Relaxed structures: Sr2HfPtO6

One point defect at a time was put into Sr2HfPtO6: O vacancy (4-fold site); Sr vacancy; Pt interstitial. The perfect cell has 30 atoms. Its lattice was held, and the atoms relaxed.

Sr2HfPtO6 (C2/m), relaxed in r2SCAN+D3(BJ):
{"group": "C2/m", "cell": {"a": 9.794, "b": 5.641, "c": 5.711, "beta": 125.48}, "sites": [["Hf", "2d", 0, 0.5, 0.5], ["O", "4i", 0.2469, 0, 0.3102], ["O", "8j", 0.0338, 0.247, 0.7867], ["Pt", "2a", 0, 0, 0], ["Sr", "4i", 0.2485, 0.5, 0.2436]]}

A neutral O vacancy (4-fold site) in Sr2HfPtO6 (C2/m), 30-atom cell, relaxed in r2SCAN:
29
Lattice="-3.3236 0 4.6594 6.4981 0 4.6658 -4.9108 8.4884 -0.0032" pbc="T T T"
Sr -3.174 5.581 1.088
O -1.075 1.218 1.199
O -3.517 8.32 1.463
Hf -1.68 2.843 2.34
O 0.188 2.851 3.238
O -4.671 5.867 3.163
Sr -0.107 0.06 3.502
O -2.199 4.485 3.462
Sr 0.071 5.625 3.465
O 2.471 1.21 3.786
O -2.378 1.489 3.81
Pt -3.17 5.906 4.509
Pt 1.579 2.79 4.682
Pt 1.555 8.452 4.709
O -4.378 4.013 5.564
O 0.652 4.273 5.617
O 0.495 7.025 5.568
O 0.408 1.547 5.749
Sr -1.812 3.067 5.745
O -4.275 7.128 5.711
Sr -1.677 8.418 5.92
O -1.839 5.692 6.028
O 2.937 2.706 6.158
Hf -0.095 0.082 6.926
Hf 0.013 5.658 6.971
O -3.243 8.484 7.982
Sr 1.548 2.733 8.256
O -0.654 4.13 8.272
O -0.731 7.106 8.26

A neutral O vacancy (4-fold site) in Sr2HfPtO6 (C2/m), 30-atom cell, relaxed in PBEsol:
29
Lattice="-3.3089 0 4.6431 6.465 0 4.6465 -4.887 8.4451 -0.0017" pbc="T T T"
Sr -3.15 5.55 1.085
O -1.086 1.207 1.189
O -3.512 8.277 1.469
Hf -1.673 2.827 2.334
O -4.633 5.844 3.141
O 0.2 2.833 3.211
Sr -0.105 0.065 3.495
O -2.173 4.474 3.451
Sr 0.074 5.596 3.461
O 2.472 1.206 3.782
O -2.36 1.486 3.808
Pt -3.155 5.875 4.493
Pt 1.569 2.774 4.667
Pt 1.546 8.408 4.692
O -4.361 3.995 5.527
O 0.473 6.989 5.534
O 0.631 4.25 5.586
O 0.393 1.54 5.721
Sr -1.805 3.064 5.719
O -4.258 7.092 5.673
Sr -1.674 8.365 5.896
O -1.842 5.671 6.013
O 2.907 2.697 6.153
Hf -0.1 0.073 6.905
Hf 0.014 5.629 6.95
O -3.218 8.435 7.943
Sr 1.529 2.699 8.233
O -0.716 7.074 8.24
O -0.647 4.109 8.252

A neutral O vacancy (4-fold site) in Sr2HfPtO6 (C2/m), 30-atom cell, relaxed in r2SCAN+D3(BJ):
29
Lattice="-3.3161 0 4.6493 6.4781 0 4.6519 -4.8971 8.4611 -0.0013" pbc="T T T"
Sr -3.167 5.562 1.085
O -1.075 1.218 1.189
O -3.512 8.294 1.465
Hf -1.673 2.836 2.333
O 0.189 2.836 3.227
O -4.655 5.85 3.152
Sr -0.109 0.061 3.499
O -2.189 4.474 3.453
Sr 0.069 5.61 3.455
O 2.462 1.201 3.782
O -2.369 1.484 3.8
Pt -3.159 5.891 4.496
Pt 1.572 2.779 4.671
Pt 1.549 8.425 4.697
O -4.363 4.009 5.548
O 0.647 4.261 5.599
O 0.486 7.006 5.554
O 0.401 1.542 5.741
Sr -1.807 3.055 5.731
O -4.268 7.103 5.697
Sr -1.677 8.391 5.909
O -1.838 5.676 6.016
O 2.925 2.702 6.145
Hf -0.101 0.075 6.916
Hf 0.01 5.638 6.955
O -3.235 8.453 7.962
Sr 1.541 2.722 8.234
O -0.654 4.111 8.25
O -0.731 7.079 8.246

A neutral Sr vacancy in Sr2HfPtO6 (C2/m), 30-atom cell, spin-polarized, relaxed in r2SCAN:
29
Lattice="-3.3236 0 4.6594 6.4981 0 4.6658 -4.9108 8.4884 -0.0032" pbc="T T T"
O -1.024 1.408 0.963
Sr -3.257 5.651 1.156
O 1.428 0 1.295
Hf 3.161 0 2.285
Hf -1.615 2.752 2.358
O 0.172 2.924 3.298
O -4.739 5.565 3.295
Sr -0.03 5.666 3.488
O -2.472 1.456 3.641
O 2.625 1.465 3.649
O 2.592 4.208 3.616
O -2.319 4.28 3.613
O -2.286 7.023 3.646
Pt 6.467 0 4.654
Pt 1.602 2.837 4.67
Pt -3.309 5.651 4.667
O 0.563 7.081 5.626
O -4.29 4.24 5.683
O 0.621 4.249 5.686
Sr 3.138 0 5.77
O 0.659 1.512 5.808
Sr -1.669 2.837 5.818
O -4.252 6.977 5.805
O 3.047 2.866 6.034
O -1.864 5.623 6.031
Hf -0.028 5.736 7.02
O 1.711 0 7.953
Sr 1.557 2.823 8.151
O -0.885 7.033 8.304

A neutral Sr vacancy in Sr2HfPtO6 (C2/m), 30-atom cell, spin-polarized, relaxed in PBEsol (doubtful):
29
Lattice="-3.3089 0 4.6431 6.465 0 4.6465 -4.887 8.4451 -0.0017" pbc="T T T"
O -1.034 1.397 0.955
Sr -3.239 5.62 1.146
O 1.415 0 1.301
Hf 3.144 0 2.276
Hf -1.609 2.741 2.349
O 0.185 2.909 3.269
O -4.702 5.537 3.267
Sr -0.03 5.647 3.476
O -2.455 1.452 3.64
O 2.594 4.18 3.605
O -2.293 4.265 3.603
O -2.267 6.99 3.65
O 2.62 1.455 3.652
Pt 6.431 0 4.636
Pt -3.293 5.62 4.65
Pt 1.594 2.825 4.652
O -4.282 4.213 5.645
O 0.605 4.232 5.647
O 0.544 7.048 5.6
Sr 3.119 0 5.747
O 0.645 1.511 5.785
Sr -1.661 2.825 5.791
O -4.242 6.934 5.783
O 3.017 2.858 6.026
O -1.87 5.587 6.024
Hf -0.031 5.704 6.994
O 1.709 0 7.907
Sr 1.548 2.798 8.121
O -0.877 6.993 8.285

A neutral Sr vacancy in Sr2HfPtO6 (C2/m), 30-atom cell, spin-polarized, relaxed in r2SCAN+D3(BJ):
29
Lattice="-3.3161 0 4.6493 6.4781 0 4.6519 -4.8971 8.4611 -0.0013" pbc="T T T"
O -1.028 1.402 0.958
Sr -3.248 5.634 1.154
O 1.415 0 1.302
Hf 3.151 0 2.278
Hf -1.611 2.743 2.353
O 0.176 2.914 3.283
O -4.721 5.547 3.281
Sr -0.031 5.647 3.48
O -2.459 1.449 3.639
O 2.62 1.461 3.641
O 2.589 4.196 3.611
O -2.308 4.265 3.609
O -2.277 7 3.64
Pt 6.446 0 4.64
Pt 1.596 2.828 4.658
Pt -3.301 5.633 4.656
O 0.553 7.059 5.609
O -4.285 4.226 5.668
O 0.612 4.235 5.669
Sr 3.127 0 5.754
O 0.65 1.505 5.787
Sr -1.667 2.827 5.804
O -4.247 6.956 5.786
O 3.032 2.856 6.025
O -1.865 5.605 6.023
Hf -0.03 5.718 7.004
O 1.708 0 7.926
Sr 1.55 2.814 8.131
O -0.878 7.012 8.289

A neutral Pt interstitial in Sr2HfPtO6 (C2/m), 30-atom cell, relaxed in r2SCAN:
{"group": "P-1", "cell": {"a": 5.723, "b": 8.0, "c": 9.807, "alpha": 114.01, "beta": 106.89, "gamma": 90.18}, "sites": [["Hf", "1f", 0.5, 0, 0.5], ["Hf", "2i", 0.2004, 0.6669, 0.8445], ["O", "2i", 0.0074, 0.774, 0.0048], ["O", "2i", 0.0978, 0.4141, 0.821], ["O", "2i", 0.1443, 0.4106, 0.3544], ["O", "2i", 0.1504, 0.941, 0.3452], ["O", "2i", 0.196, 0.9135, 0.8083], ["O", "2i", 0.3454, 0.1278, 0.6731], ["O", "2i", 0.372, 0.5618, 0.6802], ["O", "2i", 0.4564, 0.7514, 0.5085], ["O", "2i", 0.4862, 0.3302, 0.9933], ["Pt", "1d", 0.5, 0, 0], ["Pt", "1h", 0.5, 0.5, 0.5], ["Pt", "2i", 0.1679, 0.1794, 0.83], ["Sr", "2i", 0.0026, 0.7388, 0.4878], ["Sr", "2i", 0.2593, 0.1118, 0.2088], ["Sr", "2i", 0.3248, 0.5844, 0.1718]]}

A neutral Pt interstitial in Sr2HfPtO6 (C2/m), 30-atom cell, relaxed in PBEsol:
{"group": "P-1", "cell": {"a": 5.702, "b": 7.962, "c": 9.757, "alpha": 114.0, "beta": 106.89, "gamma": 90.23}, "sites": [["Hf", "1f", 0.5, 0, 0.5], ["Hf", "2i", 0.1992, 0.667, 0.8441], ["O", "2i", 0.0072, 0.7764, 0.005], ["O", "2i", 0.0955, 0.4146, 0.8226], ["O", "2i", 0.144, 0.4101, 0.355], ["O", "2i", 0.1494, 0.9426, 0.3455], ["O", "2i", 0.1983, 0.913, 0.8068], ["O", "2i", 0.3452, 0.1305, 0.6733], ["O", "2i", 0.3714, 0.5588, 0.6798], ["O", "2i", 0.4536, 0.7517, 0.5095], ["O", "2i", 0.4862, 0.3308, 0.9934], ["Pt", "1d", 0.5, 0, 0], ["Pt", "1h", 0.5, 0.5, 0.5], ["Pt", "2i", 0.1678, 0.179, 0.8302], ["Sr", "2i", 0.0012, 0.7382, 0.4863], ["Sr", "2i", 0.2581, 0.1117, 0.2086], ["Sr", "2i", 0.3258, 0.5841, 0.1714]]}

A neutral Pt interstitial in Sr2HfPtO6 (C2/m), 30-atom cell, relaxed in r2SCAN+D3(BJ):
{"group": "P-1", "cell": {"a": 5.711, "b": 7.975, "c": 9.776, "alpha": 114.01, "beta": 106.9, "gamma": 90.18}, "sites": [["Hf", "1f", 0.5, 0, 0.5], ["Hf", "2i", 0.2, 0.667, 0.8444], ["O", "2i", 0.0072, 0.7749, 0.0048], ["O", "2i", 0.0975, 0.4144, 0.8218], ["O", "2i", 0.1442, 0.4109, 0.3544], ["O", "2i", 0.15, 0.9413, 0.3455], ["O", "2i", 0.1964, 0.9128, 0.807], ["O", "2i", 0.3459, 0.1284, 0.6734], ["O", "2i", 0.3718, 0.5611, 0.6801], ["O", "2i", 0.4557, 0.7515, 0.5086], ["O", "2i", 0.4864, 0.3304, 0.9933], ["Pt", "1d", 0.5, 0, 0], ["Pt", "1h", 0.5, 0.5, 0.5], ["Pt", "2i", 0.1681, 0.1793, 0.83], ["Sr", "2i", 0.0023, 0.739, 0.4878], ["Sr", "2i", 0.2594, 0.1118, 0.2088], ["Sr", "2i", 0.3246, 0.5842, 0.1717]]}
